Relaxed point defects in AlTaO4 (C2/m)

Each is one defect in a periodic cell, named by the atoms that it adds and removes. Nearby atoms may have rearranged, and its site needn't be the most stable one. Unless it was free, the lattice is the bulk crystal's, which may come from another functional.

One O vacancy (Al16O63Ta16, charge +2), loosely relaxed in r2SCAN:
95
Lattice="1.9554 7.5567 -6.1536 1.9554 -7.5567 -6.1536 -10.176 0 -6.1407" pbc="T T T"
O -6.195 0 -16.314
Al -4.404 0.001 -16.199
O -4.331 0.001 -14.386
Al -3.962 -1.947 -14.223
Al -3.962 1.948 -14.223
O -5.925 -1.892 -14.116
O 0.135 0 -14.145
O -5.925 1.893 -14.116
Ta -6.438 -3.773 -13.912
Ta -6.431 0.001 -13.914
Ta -6.438 3.773 -13.913
O 2.254 0.001 -12.496
O -3.807 -1.959 -12.442
O -3.807 1.96 -12.442
O -6.588 -3.764 -12.112
O -0.486 -1.895 -12.148
O -6.607 0.001 -12.126
O -0.486 1.895 -12.148
O -6.587 3.765 -12.112
Ta -3.975 -5.657 -10.659
Ta 2.137 0 -10.694
Ta -3.975 5.657 -10.658
Ta -3.934 -1.908 -10.639
Ta -3.933 1.908 -10.639
O 1.64 -1.887 -10.485
O -4.421 0.001 -10.521
O 1.641 1.887 -10.484
O -4.489 -3.79 -10.449
Al -6.304 0.001 -10.362
O -4.489 3.79 -10.449
Al -6.43 -3.755 -10.306
Al -0.328 -1.893 -10.344
Al -0.328 1.893 -10.344
Al -6.43 3.757 -10.306
O -6.078 -5.678 -10.073
O -2.186 -5.686 -10.068
O 0.039 -3.779 -10.114
O -6.044 -1.87 -10.075
O -2.147 -1.902 -10.063
O -8.243 0.001 -10.097
O 0.051 0 -10.135
O -6.043 1.871 -10.075
O -2.146 1.904 -10.063
O 0.04 3.78 -10.114
O -6.077 5.678 -10.073
O -2.186 5.687 -10.068
O -8.238 -3.709 -10.007
O -8.237 3.71 -10.007
O -4.117 -5.694 -8.409
O -0.235 -5.675 -8.376
O 1.963 -3.791 -8.39
O -4.076 -1.885 -8.401
O -0.209 -1.889 -8.372
O -6.256 0.001 -8.392
O 1.992 0 -8.439
O -4.075 1.885 -8.401
O -0.209 1.89 -8.372
O 1.964 3.792 -8.39
O -4.117 5.694 -8.408
O -0.235 5.675 -8.376
O -6.316 -3.737 -8.329
O -6.316 3.737 -8.328
Ta -8.348 0.002 -8.207
Al 0.151 0 -8.199
Al 0.143 -3.779 -8.129
Al -5.874 -1.888 -8.097
Al -5.873 1.888 -8.098
Al 0.143 3.781 -8.128
O -1.802 -3.781 -7.991
O -1.793 0 -8.011
O -1.801 3.782 -7.991
Ta -2.315 -5.664 -7.795
Ta -2.279 -1.886 -7.793
O -7.915 -1.81 -7.785
O -7.919 1.81 -7.783
Ta -2.278 1.888 -7.792
Ta -2.315 5.666 -7.795
O 0.285 0.001 -6.384
O 0.301 -3.772 -6.317
O -5.742 -1.897 -6.303
O -5.742 1.899 -6.304
O 0.301 3.773 -6.317
O -2.425 -1.882 -5.988
O -2.424 1.883 -5.988
Ta 0.034 0 -4.623
Ta 0.154 -3.78 -4.516
O -6.564 0 -4.468
Ta 0.154 3.78 -4.516
O -0.336 -1.875 -4.32
O -0.336 1.876 -4.32
Al -2.323 -1.918 -4.181
Al -2.324 1.918 -4.181
O -1.931 0 -3.987
O -0.008 -0.001 -2.201
Al -1.86 0 -1.989

One O vacancy (Al16O63Ta16, charge +1, atomic moments summing to 0.5 μB), loosely relaxed in r2SCAN:
95
Lattice="1.9554 7.5567 -6.1536 1.9554 -7.5567 -6.1536 -10.176 0 -6.1407" pbc="T T T"
Al -4.424 0 -16.356
O -6.234 -0.001 -16.293
O -4.332 -0.001 -14.47
Al -3.962 -1.908 -14.258
Al -3.962 1.907 -14.259
O -5.918 -1.885 -14.137
O 0.141 0.001 -14.147
O -5.919 1.883 -14.137
Ta -6.429 -3.765 -13.93
Ta -6.422 -0.002 -13.926
Ta -6.429 3.762 -13.93
O -3.819 -1.906 -12.458
O 2.234 0.001 -12.49
O -3.82 1.904 -12.459
O -6.576 -3.748 -12.127
O -0.493 -1.889 -12.147
O -6.582 -0.003 -12.13
O -0.492 1.89 -12.146
O -6.575 3.743 -12.127
Ta -3.958 -5.655 -10.665
Ta -3.953 -1.89 -10.651
Ta 2.114 0.001 -10.688
Ta -3.953 1.89 -10.652
Ta -3.959 5.656 -10.666
O -4.474 -3.779 -10.464
O 1.621 -1.888 -10.483
O -4.462 0 -10.484
O 1.621 1.89 -10.483
O -4.472 3.78 -10.465
Al -6.422 -3.763 -10.32
Al -0.34 -1.889 -10.338
Al -6.391 0.002 -10.327
Al -0.339 1.89 -10.337
Al -6.421 3.765 -10.319
O -6.058 -5.672 -10.11
O -2.17 -5.679 -10.064
O 0.03 -3.778 -10.11
O -6.05 -1.881 -10.077
O -2.161 -1.888 -10.065
O 0.036 0.001 -10.115
O -6.049 1.88 -10.078
O -2.161 1.889 -10.065
O 0.031 3.781 -10.11
O -6.058 5.673 -10.115
O -2.17 5.682 -10.065
O -8.236 -3.744 -10.029
O -8.239 0.012 -10.037
O -8.236 3.746 -10.03
O -4.108 -5.684 -8.41
O -0.229 -5.669 -8.363
O 1.963 -3.779 -8.397
O -4.089 -1.883 -8.399
O -0.219 -1.889 -8.363
O 1.984 -0.001 -8.426
O -4.089 1.881 -8.4
O -0.219 1.891 -8.363
O 1.962 3.776 -8.396
O -4.108 5.685 -8.411
O -0.23 5.67 -8.363
O -6.301 -3.769 -8.344
O -6.296 -0.002 -8.347
O -6.299 3.77 -8.347
Al 0.151 0.001 -8.157
Al 0.142 -3.778 -8.13
Al -5.897 -1.898 -8.111
Al -5.899 1.898 -8.111
Al 0.142 3.779 -8.129
O -1.808 -3.779 -7.988
O -1.795 0.001 -7.989
O -1.808 3.78 -7.989
Ta -8.357 -0.002 -7.884
O -7.885 1.868 -7.856
Ta -2.309 -5.666 -7.795
O -7.895 -1.866 -7.85
Ta -2.293 -1.885 -7.791
Ta -2.294 1.887 -7.792
Ta -2.31 5.668 -7.796
O 0.295 -3.773 -6.318
O -5.741 -1.906 -6.312
O 0.311 0.002 -6.34
O -5.74 1.909 -6.311
O 0.294 3.775 -6.318
O -2.435 -1.883 -5.987
O -2.438 1.885 -5.988
Ta 0.13 0.002 -4.551
Ta 0.149 -3.775 -4.515
Ta 0.149 3.777 -4.516
O -6.487 0.001 -4.413
O -0.338 -1.88 -4.317
O -0.343 1.882 -4.319
Al -2.303 -1.896 -4.178
Al -2.303 1.899 -4.179
O -1.914 0.001 -3.956
O 0.02 -0.001 -2.19
Al -1.833 0.001 -1.988

One Al vacancy (Al15O64Ta16, charge -3), loosely relaxed in r2SCAN:
95
Lattice="1.9554 7.5567 -6.1536 1.9554 -7.5567 -6.1536 -10.176 0 -6.1407" pbc="T T T"
O -6.352 -0.001 -16.157
Al -3.985 -1.82 -14.333
O -4.34 -0.003 -14.25
Al -3.984 1.812 -14.333
O -5.93 -1.918 -14.168
O -5.926 1.917 -14.17
O 0.147 -0.001 -14.147
Ta -6.358 0 -14.026
Ta -6.393 -3.789 -13.933
Ta -6.392 3.787 -13.935
O -3.811 -1.939 -12.487
O 2.252 -0.001 -12.478
O -3.811 1.937 -12.488
O -6.546 0.001 -12.19
O -6.531 -3.767 -12.127
O -0.481 -1.888 -12.147
O -0.48 1.887 -12.147
O -6.532 3.763 -12.128
Ta -3.944 -1.885 -10.693
Ta -3.944 1.884 -10.693
Ta -4.049 -5.706 -10.65
Ta 2.134 -0.001 -10.642
Ta -4.049 5.705 -10.649
O 1.6 -1.906 -10.473
O -4.466 0 -10.496
O 1.6 1.905 -10.473
O -4.388 -3.718 -10.447
Al -6.417 0 -10.38
O -4.388 3.717 -10.449
Al -6.368 -3.761 -10.304
Al -0.336 -1.877 -10.336
Al -0.336 1.876 -10.336
Al -6.368 3.76 -10.306
O -8.242 0 -10.159
O -5.944 -5.543 -10.053
O -8.222 -3.76 -10.073
O 0.018 -3.771 -10.099
O -6.036 -1.879 -10.115
O -2.152 -1.86 -10.051
O 0 -0.001 -10.092
O -6.036 1.879 -10.114
O -2.152 1.861 -10.052
O -8.222 3.759 -10.073
O 0.018 3.77 -10.099
O -5.945 5.542 -10.055
O -2.191 -5.564 -10.018
O -2.191 5.564 -10.018
O -0.216 -5.661 -8.356
O 1.971 -3.789 -8.404
O -4.105 -1.856 -8.375
O -6.296 -0.001 -8.376
O 1.937 0 -8.382
O -4.105 1.857 -8.376
O 1.972 3.786 -8.404
O -0.216 5.66 -8.357
O -4.099 -5.672 -8.338
O -6.297 -3.741 -8.326
O -0.224 -1.892 -8.348
O -0.224 1.891 -8.349
O -6.296 3.744 -8.325
O -4.1 5.669 -8.339
Al 0.149 -3.776 -8.128
Al -5.94 -1.869 -8.12
Al 0.15 0 -8.132
Al -5.939 1.869 -8.121
Al 0.15 3.775 -8.128
O -1.801 -3.764 -7.953
O -7.893 -1.895 -8.028
O -1.813 0 -7.98
O -7.891 1.895 -8.031
O -1.8 3.763 -7.953
Ta -2.31 -5.665 -7.816
Ta -2.315 -1.884 -7.794
Ta -8.385 0.001 -7.762
Ta -2.315 1.884 -7.794
Ta -2.311 5.665 -7.816
O 0.304 -3.773 -6.316
O -5.836 -1.885 -6.313
O 0.224 0 -6.321
O -5.836 1.885 -6.314
O 0.305 3.773 -6.315
O -2.475 -1.882 -5.985
O -8.506 0.003 -6.041
O -2.475 1.881 -5.985
Ta 0.159 -3.778 -4.502
Ta 0.129 -0.001 -4.507
Ta 0.159 3.776 -4.503
O -0.377 -1.895 -4.334
O -0.377 1.893 -4.335
Al -2.347 -1.899 -4.171
O -6.048 -0.001 -4.224
Al -2.348 1.898 -4.17
O -1.98 -0.001 -3.952
O -0.014 0 -2.297
Al -1.808 -0.001 -1.965

One Al vacancy (Al15O64Ta16, charge -2, atomic moments summing to 0.9 μB), loosely relaxed in r2SCAN:
95
Lattice="1.9554 7.5567 -6.1536 1.9554 -7.5567 -6.1536 -10.176 0 -6.1407" pbc="T T T"
O -6.354 0 -16.117
Al -3.957 -1.925 -14.334
O -4.223 0.001 -14.309
Al -3.956 1.926 -14.333
O -5.898 -1.884 -14.168
O -5.897 1.884 -14.167
O 0.152 -0.001 -14.144
Ta -6.454 0 -14.029
Ta -6.401 -3.781 -13.941
Ta -6.401 3.781 -13.941
O -3.828 -1.84 -12.501
O 2.271 0 -12.48
O -3.826 1.841 -12.501
O -6.513 -0.001 -12.19
O -6.544 -3.753 -12.137
O -0.473 -1.886 -12.142
O -0.473 1.884 -12.142
O -6.542 3.752 -12.137
Ta -3.947 -1.876 -10.68
Ta 2.129 -0.001 -10.66
Ta -3.947 1.876 -10.681
Ta -4.028 -5.707 -10.65
Ta -4.029 5.706 -10.649
O -4.401 -3.712 -10.501
O 1.605 -1.896 -10.466
O -4.478 0 -10.478
O 1.605 1.895 -10.466
O -4.401 3.711 -10.495
Al -6.425 0 -10.365
Al -6.377 -3.753 -10.321
Al -0.335 -1.881 -10.334
Al -0.335 1.88 -10.333
Al -6.376 3.753 -10.32
O -8.239 -0.001 -10.174
O -8.218 -3.773 -10.064
O 0.023 -3.77 -10.097
O -6.044 -1.88 -10.108
O -2.156 -1.867 -10.06
O 0.012 -0.001 -10.091
O -6.044 1.879 -10.108
O -2.156 1.866 -10.06
O -8.218 3.772 -10.064
O 0.023 3.768 -10.097
O -2.186 -5.563 -10.02
O -5.937 -5.544 -10.038
O -5.938 5.544 -10.04
O -2.186 5.563 -10.019
O -0.213 -5.658 -8.356
O 1.971 -3.77 -8.405
O -4.112 -1.868 -8.396
O -6.305 0 -8.369
O -4.111 1.865 -8.395
O 1.97 3.768 -8.404
O -0.213 5.657 -8.356
O -4.087 -5.635 -8.339
O -6.295 -3.734 -8.319
O -0.236 -1.888 -8.349
O 1.901 -0.001 -8.338
O -0.236 1.886 -8.349
O -6.295 3.734 -8.32
O -4.088 5.635 -8.338
Al 0.149 -3.772 -8.127
Al -5.946 -1.862 -8.114
Al 0.105 -0.001 -8.125
Al -5.946 1.861 -8.114
Al 0.149 3.771 -8.127
O -1.799 -3.764 -7.952
O -7.899 -1.903 -8.015
O -1.836 -0.001 -7.991
O -7.899 1.903 -8.015
O -1.8 3.762 -7.952
Ta -2.296 -5.664 -7.808
Ta -2.322 -1.891 -7.79
Ta -8.392 0 -7.756
Ta -2.322 1.89 -7.79
Ta -2.297 5.663 -7.808
O 0.305 -3.778 -6.315
O -5.822 -1.877 -6.311
O 0.2 -0.001 -6.319
O -5.821 1.875 -6.311
O 0.305 3.777 -6.315
O -2.481 -1.885 -5.986
O -8.517 0 -6.032
O -2.481 1.883 -5.986
Ta 0.159 -3.78 -4.505
Ta 0.127 -0.001 -4.505
Ta 0.159 3.777 -4.505
O -0.374 -1.899 -4.332
O -0.374 1.897 -4.331
Al -2.341 -1.9 -4.17
O -6.057 0 -4.218
Al -2.34 1.899 -4.17
O -1.979 -0.001 -3.949
O -0.014 -0.001 -2.302
Al -1.804 -0.001 -1.971

One Ta vacancy (Al16O64Ta15, charge -5), loosely relaxed in r2SCAN:
95
Lattice="1.9554 7.5567 -6.1536 1.9554 -7.5567 -6.1536 -10.176 0 -6.1407" pbc="T T T"
O -6.199 0 -16.42
Al -4.418 0.001 -16.416
O -4.076 0 -14.604
Al -4.063 -1.772 -14.263
Al -4.063 1.772 -14.263
O 0.092 0 -14.171
O -5.898 -1.921 -14.091
O -5.897 1.921 -14.089
Ta -6.41 -3.659 -13.943
Ta -6.41 3.659 -13.943
O -3.742 -1.979 -12.494
O -3.741 1.98 -12.493
O 2.115 0 -12.389
O -0.6 -1.874 -12.153
O -0.599 1.873 -12.153
O -6.585 -3.79 -12.123
O -6.586 3.79 -12.123
O -5.182 0 -11.282
Ta -3.999 -5.6 -10.658
Ta -4.012 -1.651 -10.74
Ta -4.012 1.651 -10.74
Ta -3.999 5.599 -10.658
O -4.473 -3.724 -10.476
O 1.531 -1.906 -10.514
O -3.026 0 -10.461
O 1.531 1.906 -10.514
O -4.473 3.724 -10.476
Ta 2.175 -0.001 -10.433
Al -6.39 -3.769 -10.323
Al -0.454 -1.861 -10.346
Al -0.453 1.86 -10.346
Al -6.39 3.769 -10.323
O -8.285 0 -10.169
Al -6.528 0 -10.182
O -6.039 -5.652 -10.132
O -2.185 -5.634 -10.06
O -8.249 -3.774 -10.069
O -0.001 -3.797 -10.107
O -6.102 -1.862 -10.077
O -0.178 0 -10.123
O -6.102 1.862 -10.078
O -8.249 3.774 -10.069
O 0 3.797 -10.106
O -2.185 5.634 -10.06
O -6.038 5.651 -10.133
O -2.22 -2.211 -9.99
O -2.22 2.21 -9.99
O 1.843 0 -8.559
O -0.246 -5.682 -8.362
O -4.12 -5.617 -8.418
O -6.292 -3.76 -8.377
O 1.935 -3.765 -8.427
O -0.274 -1.903 -8.36
O -4.165 -1.766 -8.42
O -4.165 1.766 -8.42
O -0.274 1.902 -8.36
O -6.292 3.759 -8.377
O 1.935 3.765 -8.427
O -4.121 5.616 -8.418
O -0.245 5.682 -8.361
O -6.324 0 -8.336
Al 0.132 0 -8.193
Al 0.128 -3.775 -8.129
Al -5.975 -1.93 -8.116
Al -5.975 1.929 -8.116
Al 0.128 3.775 -8.129
O -7.904 -1.877 -7.994
O -1.845 0 -7.962
O -7.904 1.877 -7.994
O -1.811 -3.802 -7.897
Ta -2.351 -1.892 -7.875
Ta -2.351 1.892 -7.875
O -1.811 3.802 -7.897
Ta -2.352 -5.668 -7.8
Ta -8.403 0 -7.76
Ta -2.352 5.668 -7.8
O 0.296 -3.77 -6.313
O -5.789 -1.941 -6.32
O 0.213 0 -6.344
O -5.789 1.94 -6.321
O 0.297 3.77 -6.313
O -2.49 -1.907 -6.032
O -8.424 0 -5.976
O -2.49 1.906 -6.032
Ta 0.058 -0.001 -4.551
Ta 0.123 -3.815 -4.494
Ta 0.122 3.814 -4.494
O -6.335 0 -4.386
O -0.384 -1.892 -4.344
O -0.384 1.891 -4.344
Al -2.336 -1.901 -4.207
Al -2.336 1.901 -4.207
O -1.975 0 -3.999
O -0.03 -0.001 -2.241
Al -1.846 0 -1.846

One Ta vacancy (Al16O64Ta15, charge -4, atomic moments summing to 0.9 μB), loosely relaxed in r2SCAN:
95
Lattice="1.9554 7.5567 -6.1536 1.9554 -7.5567 -6.1536 -10.176 0 -6.1407" pbc="T T T"
O -6.216 0 -16.416
Al -4.416 0 -16.412
O -4.089 0 -14.601
Al -4.075 -1.775 -14.267
Al -4.074 1.775 -14.266
O 0.097 0 -14.171
O -5.913 -1.917 -14.092
O -5.913 1.917 -14.091
Ta -6.413 -3.66 -13.941
Ta -6.413 3.661 -13.941
O -3.759 -2.004 -12.495
O -3.758 2.004 -12.494
O 2.146 0 -12.45
O -6.585 -3.795 -12.123
O -0.598 -1.86 -12.144
O -0.597 1.859 -12.144
O -6.585 3.795 -12.123
O -5.085 0 -11.192
Ta -3.997 -5.608 -10.657
Ta -3.984 -1.699 -10.737
Ta -3.984 1.698 -10.737
Ta -3.997 5.607 -10.657
O -2.95 -0.001 -10.56
Ta 2.19 -0.001 -10.558
O -4.469 -3.727 -10.469
O 1.527 -1.893 -10.535
O 1.527 1.892 -10.535
O -4.469 3.727 -10.469
Al -6.395 -3.77 -10.325
Al -0.44 -1.903 -10.338
Al -0.44 1.902 -10.338
Al -6.395 3.769 -10.325
O -8.261 0 -10.178
Al -6.499 0 -10.162
O -6.04 -5.653 -10.133
O -2.187 -5.635 -10.052
O -8.25 -3.776 -10.071
O 0 -3.793 -10.103
O -6.093 -1.866 -10.088
O -0.192 0 -10.098
O -6.093 1.865 -10.088
O -8.25 3.775 -10.071
O 0 3.792 -10.103
O -2.187 5.635 -10.052
O -6.04 5.652 -10.132
O -2.213 -2.214 -9.986
O -2.213 2.214 -9.986
O 1.744 0 -8.638
O -0.247 -5.676 -8.362
O -4.127 -5.623 -8.412
O -6.297 -3.764 -8.379
O 1.932 -3.758 -8.431
O -0.288 -1.903 -8.351
O -4.162 -1.763 -8.425
O -4.162 1.762 -8.426
O -0.288 1.903 -8.351
O -6.297 3.763 -8.379
O 1.932 3.758 -8.43
O -4.127 5.622 -8.412
O -0.246 5.676 -8.362
O -6.319 0 -8.324
Al 0.127 -3.781 -8.118
Al -5.975 -1.934 -8.114
Al 0.052 0 -8.147
Al -5.975 1.933 -8.114
Al 0.127 3.781 -8.118
O -7.9 -1.876 -7.994
O -1.867 0 -7.958
O -7.9 1.876 -7.993
O -1.82 -3.805 -7.888
Ta -2.363 -1.905 -7.852
Ta -2.363 1.906 -7.852
O -1.82 3.805 -7.888
Ta -2.361 -5.673 -7.796
Ta -8.395 0 -7.753
Ta -2.361 5.673 -7.796
O 0.297 -3.769 -6.309
O -5.784 -1.945 -6.318
O 0.226 0 -6.335
O -5.783 1.945 -6.318
O 0.297 3.769 -6.309
O -2.496 -1.903 -6.016
O -8.443 -0.001 -5.968
O -2.496 1.902 -6.016
Ta 0.128 -3.808 -4.492
Ta 0.081 -0.001 -4.533
Ta 0.128 3.807 -4.492
O -6.341 0 -4.387
O -0.385 -1.89 -4.344
O -0.385 1.89 -4.344
Al -2.338 -1.904 -4.196
Al -2.338 1.903 -4.196
O -1.97 0 -3.974
O -0.016 0 -2.258
Al -1.845 0 -1.92

One interstitial O atom (Al16O65Ta16, charge -2), loosely relaxed in r2SCAN:
97
Lattice="1.9554 7.5567 -6.1536 1.9554 -7.5567 -6.1536 -10.176 0 -6.1407" pbc="T T T"
Al -4.425 -0.079 -16.479
O -6.262 -0.077 -16.172
O -4.301 -0.034 -14.505
Al -3.937 -1.933 -14.3
Al -3.964 1.846 -14.282
O -5.912 1.878 -14.169
O -5.912 -1.924 -14.106
Ta -6.385 -0.025 -13.957
O 0.178 0.017 -14.036
Ta -6.41 3.759 -13.959
Ta -6.411 -3.804 -13.921
O -3.775 -1.903 -12.478
O -3.904 1.792 -12.483
O 2.262 -0.001 -12.444
O -0.519 2.043 -12.218
O -6.695 3.756 -12.174
O -6.545 -3.813 -12.115
O -0.45 -1.934 -12.145
O -6.525 -0.029 -12.144
O -2.609 3.692 -11.012
Al -1.155 2.756 -10.782
Ta -3.963 -5.762 -10.682
Ta -3.923 -1.875 -10.666
Ta -3.938 2.009 -10.673
Ta -3.824 5.449 -10.689
Ta 2.072 0.04 -10.628
O -4.418 -3.809 -10.481
O 1.678 -1.932 -10.456
O -4.418 -0.004 -10.464
O 1.888 1.923 -10.457
O -4.768 3.757 -10.476
Al -6.517 3.779 -10.354
Al -6.348 -3.794 -10.313
Al -0.299 -1.881 -10.319
Al -6.346 -0.007 -10.335
O -6.017 -5.71 -10.108
O -2.153 -5.707 -10.061
O 0.039 -3.794 -10.109
O -8.178 -3.716 -10.059
O -5.999 -1.906 -10.092
O -2.132 -1.881 -10.053
O 0.138 -0.097 -10.056
O -8.186 -0.025 -10.052
O -6.058 1.843 -10.1
O 0.039 3.847 -10.082
O -6.054 5.653 -10.092
O -2.151 1.538 -9.982
O -8.26 3.736 -10.014
O -2.094 5.941 -9.98
O -4.097 -5.707 -8.404
O -0.198 -5.675 -8.364
O 1.968 -3.816 -8.379
O -4.07 -1.916 -8.377
O 1.996 0.022 -8.358
O -4.075 1.967 -8.425
O 1.978 3.781 -8.429
O -4.061 5.554 -8.423
O -6.26 -3.806 -8.348
O -0.21 -1.918 -8.333
O -6.259 -0.019 -8.345
O -6.32 3.754 -8.322
O -0.184 5.68 -8.324
Al 0.161 0.055 -8.164
Al -5.892 1.887 -8.151
Al 0.157 -3.78 -8.129
Al -5.895 -1.901 -8.127
O -0.225 1.895 -8.13
Al 0.168 3.724 -8.111
O -1.787 3.774 -8.061
O -1.785 -3.793 -8.043
O -7.853 -1.913 -7.981
O -7.862 1.866 -7.969
Ta -2.288 -5.677 -7.875
O -1.787 -0.043 -7.888
Ta -2.272 -1.911 -7.779
Ta -8.332 -0.02 -7.782
Ta -2.251 1.854 -7.804
Ta -2.267 5.662 -7.808
O 0.285 -3.759 -6.323
O -5.808 -1.872 -6.33
O 0.344 -0.059 -6.319
O -5.756 1.846 -6.333
O 0.329 3.82 -6.316
O -2.423 -1.959 -5.962
O -8.5 -0.021 -5.983
O -2.461 1.901 -5.992
Ta 0.204 -3.791 -4.51
Ta 0.201 -0.009 -4.523
Ta 0.142 3.778 -4.52
O -0.333 1.873 -4.356
O -0.324 -1.871 -4.296
O -6.356 -0.08 -4.331
Al -2.276 1.875 -4.193
Al -2.262 -1.797 -4.145
O -1.887 0.023 -3.94
O 0.047 0.009 -2.235
Al -1.766 0.004 -1.929

One interstitial O atom (Al16O65Ta16, charge -1, atomic moments summing to 0.8 μB), loosely relaxed in r2SCAN:
97
Lattice="1.9554 7.5567 -6.1536 1.9554 -7.5567 -6.1536 -10.176 0 -6.1407" pbc="T T T"
Al -4.469 -0.066 -16.483
O -6.282 -0.076 -16.17
O -4.318 -0.025 -14.52
Al -3.952 -1.913 -14.282
Al -3.979 1.847 -14.305
O -5.927 1.881 -14.186
O -5.91 -1.916 -14.102
O 0.174 -0.001 -14.102
Ta -6.408 -0.019 -13.954
Ta -6.41 -3.8 -13.921
Ta -6.406 3.762 -13.944
O -3.781 -1.89 -12.467
O 2.233 -0.003 -12.45
O -3.948 1.767 -12.504
O -0.414 1.903 -12.231
O -6.539 -3.81 -12.116
O -0.452 -1.916 -12.132
O -6.528 -0.018 -12.14
O -6.621 3.753 -12.148
O -2.474 3.555 -11.19
Al -0.98 2.617 -10.801
Ta -3.973 -5.726 -10.684
Ta -3.922 -1.881 -10.659
Ta -3.975 1.962 -10.701
Ta -3.883 5.567 -10.657
Ta 2.062 0.05 -10.639
O -4.419 -3.804 -10.48
O -4.418 0.006 -10.459
O 1.668 -1.92 -10.441
O 1.865 1.934 -10.448
O -4.664 3.775 -10.428
Al -6.359 -3.782 -10.316
Al -0.294 -1.883 -10.306
Al -6.364 -0.017 -10.333
Al -6.472 3.79 -10.329
O -6.025 -5.701 -10.118
O -2.161 -5.703 -10.072
O 0.039 -3.792 -10.095
O -5.997 -1.903 -10.093
O -2.134 -1.882 -10.051
O 0.115 -0.083 -10.053
O -6.039 1.854 -10.107
O 0.05 3.836 -10.082
O -6.047 5.66 -10.089
O -8.173 -3.701 -10.049
O -8.189 -0.027 -10.048
O -2.177 1.644 -9.963
O -8.239 3.749 -10.019
O -2.122 5.864 -10
O -4.105 -5.714 -8.404
O -0.199 -5.677 -8.374
O -6.259 -3.808 -8.351
O 1.972 -3.813 -8.38
O -4.071 -1.916 -8.391
O 1.974 0.031 -8.358
O -4.084 1.932 -8.416
O 1.981 3.79 -8.411
O -4.077 5.613 -8.404
O -0.221 -1.914 -8.325
O -6.257 -0.02 -8.343
O -6.304 3.761 -8.323
O -0.199 5.67 -8.334
Al 0.146 0.065 -8.157
Al 0.157 -3.777 -8.123
Al -5.891 -1.907 -8.123
Al -5.894 1.882 -8.141
O -0.241 1.905 -8.136
Al 0.166 3.732 -8.101
O -1.808 3.78 -8.053
O -1.803 -3.801 -8.022
O -7.835 -1.909 -7.96
O -7.852 1.867 -7.971
Ta -2.282 -5.692 -7.908
O -1.812 -0.026 -7.927
Ta -2.274 -1.909 -7.775
Ta -8.342 -0.018 -7.785
Ta -2.275 1.873 -7.766
Ta -2.279 5.661 -7.786
O 0.291 -3.758 -6.32
O -5.752 -1.921 -6.313
O 0.316 -0.05 -6.317
O -5.755 1.85 -6.327
O 0.316 3.825 -6.309
O -2.433 -1.95 -5.963
O -8.507 -0.021 -5.983
O -2.475 1.911 -5.967
Ta 0.217 -3.777 -4.507
Ta 0.194 -0.006 -4.521
Ta 0.155 3.784 -4.51
O -0.333 -1.87 -4.293
O -6.383 -0.071 -4.345
O -0.33 1.877 -4.348
Al -2.264 1.883 -4.179
Al -2.265 -1.81 -4.147
O -1.9 0.016 -3.949
O 0.039 0.004 -2.236
Al -1.772 -0.006 -1.935

One interstitial Al atom (Al17O64Ta16, charge +3), loosely relaxed in r2SCAN:
97
Lattice="1.9554 7.5567 -6.1536 1.9554 -7.5567 -6.1536 -10.176 0 -6.1407" pbc="T T T"
Al -4.45 -0.016 -16.483
O -6.264 0.001 -16.21
O -4.34 -0.002 -14.511
Al -3.97 -1.893 -14.298
Al -3.989 1.865 -14.282
O -5.914 -1.892 -14.129
O 0.161 -0.042 -14.082
O -5.924 1.898 -14.139
Ta -6.401 -3.779 -13.913
Ta -6.405 -0.011 -13.932
Ta -6.37 3.778 -13.878
O -3.805 -1.891 -12.49
O 2.249 0.016 -12.457
O -3.801 1.897 -12.479
O -0.471 2.062 -12.188
O -6.497 -3.779 -12.111
O -0.514 -1.928 -12.141
O -6.55 0.003 -12.134
O -6.566 3.778 -12.104
Ta -3.991 -5.68 -10.708
Ta -3.991 -1.879 -10.708
Ta -3.96 1.891 -10.678
Ta -3.96 5.663 -10.678
Ta 2.133 -0.013 -10.649
O 1.604 -1.892 -10.465
O -4.449 0.002 -10.487
O -4.438 3.778 -10.473
O -4.41 -3.779 -10.435
O 1.619 1.904 -10.443
Al -6.331 -3.779 -10.309
Al -0.324 -1.905 -10.343
Al -6.406 0.015 -10.329
Al -0.35 1.791 -10.284
Al -6.404 3.778 -10.292
O -0.019 3.778 -10.323
O -6.02 -5.664 -10.112
O -8.143 -3.779 -10.095
O 0.011 -3.778 -10.062
O -6.019 -1.894 -10.112
O -8.219 -0.002 -10.056
O 0.016 -0.015 -10.102
O -6.029 1.892 -10.104
O -2.155 1.852 -10.062
O -6.029 5.664 -10.104
O -2.155 5.704 -10.062
O -2.172 -5.663 -10.026
O -2.171 -1.894 -10.026
O -8.232 3.778 -10.016
O -4.124 -5.755 -8.403
O -0.253 -5.654 -8.35
O -4.124 -1.803 -8.403
O -6.295 0.001 -8.357
O 1.975 -0.007 -8.41
O -4.097 1.9 -8.398
O -0.2 1.916 -8.372
O 1.969 3.778 -8.44
O -0.2 5.639 -8.372
O -4.098 5.655 -8.399
O -6.285 -3.779 -8.33
O 1.947 -3.779 -8.314
O -0.252 -1.904 -8.349
O -6.283 3.778 -8.347
Al 0.149 -3.777 -8.122
Al -5.944 -1.866 -8.128
Al 0.192 0.007 -8.096
Al -5.925 1.893 -8.144
Ta -2.333 -5.796 -7.97
O -7.88 -1.899 -7.985
Ta -2.333 -1.761 -7.969
O -7.87 1.891 -7.975
O -1.762 3.778 -8.007
Al 0.16 3.778 -8.03
O -1.962 -3.779 -7.88
O -1.794 0.041 -7.928
Ta -8.36 0.011 -7.778
Ta -2.329 1.934 -7.789
Ta -2.329 5.622 -7.791
O -5.757 -1.898 -6.325
O 0.294 -0.016 -6.303
O -5.761 1.89 -6.336
O 0.335 3.778 -6.27
O -0.084 -3.779 -6.238
Al -1.929 -3.779 -6.014
O -2.426 -2.062 -6.034
O -8.505 -0.005 -5.98
O -2.47 1.927 -5.987
Ta 0.177 0.011 -4.496
Ta 0.168 3.778 -4.468
Ta 0.26 -3.779 -4.333
O -0.338 -1.905 -4.29
O -6.405 -0.004 -4.333
O -0.352 1.891 -4.312
Al -2.28 1.904 -4.188
Al -2.305 -1.792 -4.131
O -1.94 0.014 -3.948
O 0.02 0.006 -2.256
Al -1.764 -0.007 -1.943
